Relaxed surfaces of Sr2IrZn (R3m)

Miller indices refer to the conventional cell with roughly a = 4.4 Å, c = 23.6 Å. A slab's termination, or an adsorbate's site, needn't be the most stable one. Unless it was free, the lattice is the bulk crystal's, which may come from another functional.

A (0001) slab (1 Ir, 2 Sr and 1 Zn atoms), relaxed in RPBE:
4
Lattice="4.3215 0 0 -2.1607 3.7425 0 0 0 19.4609" pbc="T T F"
Sr 0 0 7.724
Ir 2.161 1.247 9.73
Zn 0 2.495 9.73
Sr 0 0 11.736

A (0001) slab with CO added as an adsorbate (1 C, 3 Ir, 1 O, 6 Sr and 3 Zn atoms), relaxed in RPBE with the first 9 atoms held:
14
Lattice="0 7.485 0 -6.4822 3.7425 0 0 0 19.4609" pbc="T T F"
Sr 0 0 6.474
Sr -2.161 3.742 6.474
Sr -4.321 7.485 6.474
Ir -2.161 1.247 8.48
Zn -4.321 2.495 8.48
Zn 0 2.495 8.48
Ir -4.321 4.99 8.48
Ir 0 4.99 8.48
Zn -2.161 6.237 8.48
C -2.22 8.698 10.399
Sr -6.292 3.636 10.593
Sr -2.158 3.96 10.593
Sr -4.526 7.367 10.598
O -1.522 1.616 11.396
